Relaxed crystal structures

Hg2SeS (R3m), relaxed in r2SCAN+rVV10:
{"group": "R3m", "cell": {"a": 4.252, "c": 20.892}, "sites": [["Hg", "3a", 0, 0, 0], ["Hg", "3a", 0, 0, 0.5074], ["S", "3a", 0, 0, 0.6292], ["Se", "3a", 0, 0, 0.1274]]}
